Relaxed structures: amorphous In91Hf9 oxide

A learned potential made each cell by melting and quenching, and DFT then relaxed it at 0 K.

A cell of the glass, with its volume free (Hf4In36O62), relaxed in r2SCAN+rVV10:
102
Lattice="11.0199 0 0 0 11.0199 0 0 0 11.0199" pbc="T T T"
O 7.765 4.112 0.173
In 3.661 0.973 0.354
O 7.008 7.81 0.391
Hf 4.166 4.343 0.526
In 0.851 2.778 0.634
O 9.209 6.37 0.699
O 10.085 9.247 0.679
O 5.585 5.655 0.971
O 1.096 7.168 1.082
O 5.375 2.827 1.202
In 8.985 11.004 1.285
Hf 7.452 5.931 1.517
O 4.409 8.174 1.487
O 1.707 10.048 1.594
O 4.896 10.935 1.622
O 7.968 1.85 1.73
In 10.773 5.706 1.791
O 10.632 1.322 1.852
In 2.999 6.863 2.023
In 6.076 9.156 2.138
O 2.541 1.815 2.166
O 2.965 4.787 2.197
In 0.385 8.667 2.454
O 0.324 3.878 2.589
O 7.936 9.838 2.663
In 6.637 3.094 2.836
O 8.283 4.511 2.831
In 9.566 2.805 2.994
In 1.151 0.441 3.057
O 7.216 7.161 3.205
In 4.182 0.67 3.368
O 10.3 7.14 3.411
In 2.168 3.618 3.732
O 2.112 7.834 3.72
O 10.659 10.124 3.77
O 5.556 4.498 3.923
O 5.933 1.536 3.994
O 5.284 9.709 4.214
In 8.699 8.478 4.277
O 2.71 10.645 4.489
O 0.713 1.692 4.757
O 8.867 2.167 4.803
O 3.477 2.353 4.775
In 6.453 6.121 4.908
In 0.63 6.871 5.103
Hf 3.582 8.767 5.062
In 6.655 0.033 5.273
In 10.037 0.441 5.324
O 1.837 5.011 5.286
O 4.545 6.979 5.29
O 8.439 10.17 5.42
In 5.251 3.238 5.54
O 10.219 5.611 6.029
In 2.354 1.127 6.087
O 7.433 7.567 6.067
O 10.309 8.284 6.133
O 6.543 1.88 6.416
O 7.037 4.591 6.389
O 2.109 7.766 6.446
In 8.398 2.926 6.777
O 4.258 9.431 6.798
In 0.581 4.358 6.929
In 3.472 6.16 6.965
O 4.348 4.243 7.091
O 9.563 1.013 7.313
In 9.061 6.844 7.31
O 1.459 10.702 7.303
O 1.505 2.554 7.512
O 6.724 10.556 7.463
O 3.806 1.257 7.726
In 6.098 8.547 7.705
In 0.561 8.785 7.714
O 9.933 3.682 7.927
In 5.813 1.224 8.229
O 2.024 5.234 8.289
In 6.336 4.865 8.418
O 5.186 6.712 8.354
In 3.295 10.151 8.549
In 0.285 1.191 8.602
In 3.21 3.264 8.609
O 8.139 8.567 8.58
In 8.557 10.629 8.571
O 7.327 2.765 8.854
O 8.175 5.789 8.944
O 10.611 7.214 8.993
O 10.579 10.211 9.113
O 1.972 8.53 9.373
O 4.974 9.279 9.461
O 4.938 3.994 9.695
In 9.413 4.22 9.86
O 2.178 0.322 10.015
In 1.373 6.428 9.96
O 5.328 1.234 10.179
O 10.513 2.22 10.21
O 8.042 0.459 10.448
In 8.929 7.877 10.357
In 4.994 7.506 10.55
O 2.734 2.966 10.708
In 0.911 9.781 10.719
O 3.299 6.159 10.829
Hf 6.979 2.233 10.878
O 0.238 4.763 10.892

A cell of the glass, with its volume free (Hf4In36O62), relaxed in r2SCAN+rVV10:
102
Lattice="10.9825 0 0 0 10.9825 0 0 0 10.9825" pbc="T T T"
O 3.486 7.671 0.13
In 5.128 9.035 0.12
O 8.938 10.255 0.148
O 3.497 10.606 0.35
In 0.388 7.539 0.57
O 6.093 0.048 0.752
O 7.101 2.634 0.806
O 2.194 3.868 0.823
O 7.019 8.285 0.842
O 7.661 5.264 0.919
O 0.647 9.644 0.882
O 0.803 1.542 1.194
O 4.311 2.15 1.334
O 9.637 6.799 1.34
In 5.903 4.255 1.435
O 10.184 3.926 1.486
O 4.229 5.424 1.708
In 7.823 10.593 1.797
In 4.525 0.242 2.348
O 4.888 9.031 2.349
O 1.542 7.577 2.358
O 8.879 1.241 2.483
In 3.626 7.335 2.506
Hf 10.626 2.254 2.637
Hf 9.011 5.226 2.555
In 2.861 4.086 2.838
In 6.708 7.914 2.865
In 1.27 9.735 2.892
O 2.687 0.221 3.187
O 7.045 4.216 3.219
O 7.74 9.584 3.583
O 1.124 3.196 3.749
O 8.074 6.616 3.781
O 0.204 0.589 3.892
In 7.658 2.263 3.922
O 5.371 6.751 3.937
O 5.897 0.884 3.988
O 9.438 3.491 3.954
O 2.867 5.826 4.094
O 3.766 2.823 4.253
O 10.825 8.749 4.338
O 10.553 5.79 4.392
O 2.806 8.72 4.439
In 1.24 7.049 4.511
In 2.066 1.449 4.714
In 6.634 5.301 5.049
In 9.953 10.535 5.198
In 9.333 7.39 5.305
In 6.834 10.303 5.373
O 8.401 0.926 5.472
In 10.949 3.904 5.46
In 4.14 7.262 5.593
Hf 4.925 2.061 5.659
O 6.684 3.173 5.659
O 3.525 0.5 6.099
O 8.582 9.17 6.226
O 5.592 8.821 6.266
In 2.318 9.615 6.336
O 1.263 2.327 6.443
O 8.004 6.169 6.48
O 2.209 7.42 6.512
O 5.397 6.003 6.653
O 0.437 10.391 6.737
O 6.11 0.716 6.846
O 9.685 3.103 7.083
O 4.426 3.281 7.165
O 0.787 4.888 7.181
O 10.411 7.13 7.209
In 7.806 2.072 7.321
In 2.487 3.698 7.675
In 6.709 7.717 7.701
In 9.321 5.164 7.763
In 10.142 9.09 7.995
In 0.091 1.601 8.141
In 4.609 10.871 8.06
O 3.143 9.456 8.24
O 9.428 0.14 8.342
In 1.355 6.643 8.257
O 7.463 3.939 8.403
In 5.469 4.793 8.419
O 3.296 5.464 8.65
O 8.395 8.361 9.005
O 5.879 9.543 9.152
O 4.085 1.447 9.349
O 7.06 1.422 9.298
O 1.515 2.954 9.323
O 6.389 6.496 9.35
O 0.606 8.344 9.416
In 7.753 10.422 9.455
O 1.177 0.37 9.573
O 9.515 5.252 9.814
O 9.986 2.36 10.055
In 2.195 9.546 10.124
In 8.269 3.529 10.352
O 5.095 3.92 10.37
O 1.208 5.973 10.375
In 8.105 6.904 10.626
Hf 5.575 1.821 10.66
In 0.31 4.075 10.679
In 3.306 5.464 10.745
In 10.587 0.392 10.918
In 2.539 1.746 10.89

A cell of the glass, with its volume free (Hf4In36O62), relaxed in r2SCAN+rVV10:
102
Lattice="11.0358 0 0 0 11.0358 0 0 0 11.0358" pbc="T T T"
O 7.812 7.954 0.013
O 2.465 6.077 0.139
In 6.474 3.447 0.314
In 8.878 6.107 0.262
O 4.954 9.084 0.542
O 10.797 0.969 0.615
O 2.57 0.357 0.676
O 2.425 3.071 0.911
In 4.485 6.833 0.86
In 1.403 7.749 0.912
In 1.062 4.736 1.135
O 7.763 10.972 1.223
O 5.257 2.025 1.408
O 8.21 2.833 1.426
O 5.274 4.926 1.427
O 10.798 6.583 1.424
O 0.552 9.521 1.531
In 6.862 8.905 1.643
In 9.727 10.39 1.813
In 3.753 10.042 1.959
In 1.288 1.442 2.142
O 8.251 5.458 2.243
O 3.04 7.968 2.277
O 0.008 3.284 2.414
In 3.844 3.634 2.417
O 5.874 7.283 2.377
Hf 6.544 1.086 2.657
O 8.698 8.795 2.728
O 5.688 10.306 2.813
O 2.243 5.12 2.916
Hf 9.064 3.686 3.2
In 9.666 6.984 3.182
O 10.741 0.276 3.415
Hf 6.385 5.683 3.418
O 2.577 10.979 3.391
O 2.355 2.603 3.647
O 5.368 3.943 3.744
O 7.926 2.033 3.811
O 10.393 5.254 3.994
In 3.023 6.759 4.061
In 1.032 9.771 4.169
O 5.303 1.31 4.329
Hf 0.89 3.986 4.417
O 7.67 4.398 4.628
O 7.89 6.854 4.602
O 10.587 8.274 4.679
O 7.925 10.725 4.7
O 10.187 2.917 4.848
O 4.933 6.373 4.773
In 9.507 0.99 4.962
In 3.093 1.335 5.115
O 2.304 8.382 5.204
In 8.265 8.783 5.178
In 6.206 3.021 5.429
O 1.87 5.543 5.477
In 5.959 10.824 5.639
O 6.213 8.864 5.821
O 1.306 0.107 5.864
O 1.495 2.956 6.13
In 0.519 7.029 6.188
O 4.272 2.926 6.336
In 8.256 5.566 6.279
O 4.029 0.095 6.59
In 5.163 7.321 6.614
O 10.202 5.553 6.804
O 6.645 1.372 6.922
In 2.443 9.751 7.031
O 9.777 0.787 7.061
O 9.021 8.629 7.121
In 2.807 4.24 7.19
O 7.244 3.946 7.278
In 0.761 1.743 7.631
O 4.252 5.664 7.634
O 6.94 6.634 7.632
O 0.908 8.421 7.639
In 8.37 2.266 7.855
O 3.866 8.475 7.893
In 10.436 9.881 7.89
In 4.75 1.694 7.986
O 1.562 5.53 8.326
O 2.625 2.458 8.623
O 1.175 10.963 8.581
O 10.28 2.926 8.656
In 10.649 5.049 8.792
In 5.927 5.144 8.85
In 8.069 7.932 8.9
O 6.777 9.629 8.92
In 2.846 6.921 9.129
O 9.684 6.738 9.463
O 4.607 0.412 9.6
O 5.144 3.232 9.641
In 4.792 9.357 9.568
O 7.951 1.798 9.852
O 4.905 6.905 9.873
O 9.805 10.035 9.896
O 7.504 4.849 10.228
In 7.868 10.804 10.155
O 2.243 8.723 10.268
In 3.503 1.948 10.567
In 0.972 10.459 10.591
In 9.658 2.549 10.897
O 10.469 4.447 10.867

A cell of the glass, with its volume free (Hf3In36O60), relaxed in r2SCAN+rVV10:
99
Lattice="10.8087 0 0 0 10.8087 0 0 0 10.8087" pbc="T T T"
O 5.762 2.023 0.017
O 5.987 5.146 0.064
O 3.845 8.614 0.151
In 3.615 1.862 0.338
In 7.065 6.941 0.282
O 10.605 3.544 0.4
In 2.089 7.498 0.433
In 9.19 1.942 0.59
O 2.594 3.761 0.773
O 0.448 6.478 1.024
O 7.69 0.463 1.082
In 4.241 5.071 1.14
O 6.604 8.798 1.146
In 0.848 0.079 1.366
O 4.847 0.321 1.545
O 7.708 3.081 1.538
O 8.501 5.864 1.515
In 4.697 8.282 2.033
Hf 6.309 1.755 2.145
O 3.215 6.649 2.137
O 2.308 1.549 2.175
O 2.003 9.383 2.178
In 1.044 3.302 2.271
O 9.992 8.94 2.295
O 10.376 1.521 2.435
O 5.184 3.547 2.399
In 8.118 9.732 2.445
O 5.918 6.459 2.559
In 10.008 6.798 2.696
In 7.204 4.691 2.763
In 3.434 0.162 3.218
O 10.707 4.748 3.198
O 7.627 0.761 3.62
In 0.712 9.175 3.846
O 4.596 9.31 3.827
O 5.102 1.411 3.961
In 2.41 6.13 4.006
O 2.447 4.074 4.05
O 7.217 8.832 4.114
O 0.686 7.174 4.182
O 8.246 3.531 4.279
In 4.387 3.371 4.379
O 8.642 6.685 4.394
In 9.431 1.664 4.453
In 6.076 6.917 4.647
O 5.942 4.729 4.847
O 2.22 10.336 4.801
In 6.181 10.561 4.855
In 9.656 4.952 4.997
O 10.001 10.124 4.977
O 3.967 6.937 5.112
O 0.543 1.885 5.378
In 8.697 8.528 5.683
In 3.393 8.817 5.86
O 3.621 2.651 6.164
In 1.733 3.448 6.204
In 6.982 3.603 6.308
In 0.793 10.762 6.328
O 0.354 4.979 6.37
O 4.845 10.293 6.447
O 8.825 2.28 6.515
O 6.717 7.596 6.537
O 1.41 8.527 6.521
O 7.465 10.152 6.543
O 8.523 4.951 6.801
In 0.893 6.793 7.54
O 9.536 7.715 7.467
O 2.661 5.385 7.57
In 4.26 1.386 7.684
O 6.295 2.082 7.657
O 2.333 0.25 7.787
O 4.085 8.211 7.842
Hf 6.069 9.147 7.837
In 8.176 0.83 7.881
In 9.732 3.726 8.049
O 6.053 4.872 7.966
O 10.217 10.727 7.959
In 7.833 6.425 8.109
O 0.834 2.889 8.263
In 4.477 6.19 8.406
O 4.921 10.532 9.035
In 0.816 1.035 9.141
O 0.282 5.456 9.116
O 6.256 7.485 9.146
O 7.592 9.923 9.127
O 3.545 2.704 9.204
In 2.994 9.525 9.209
In 9.801 9.057 9.29
O 8.585 2.279 9.362
In 2.14 4.294 9.416
O 8.404 4.844 9.491
O 1.143 8.41 9.483
In 6.618 3.518 9.599
O 3.279 5.968 10.173
O 8.968 7.353 10.155
O 2.237 0.361 10.521
O 10.289 0.17 10.616
In 6.165 10.508 10.68
Hf 9.92 5.421 10.767
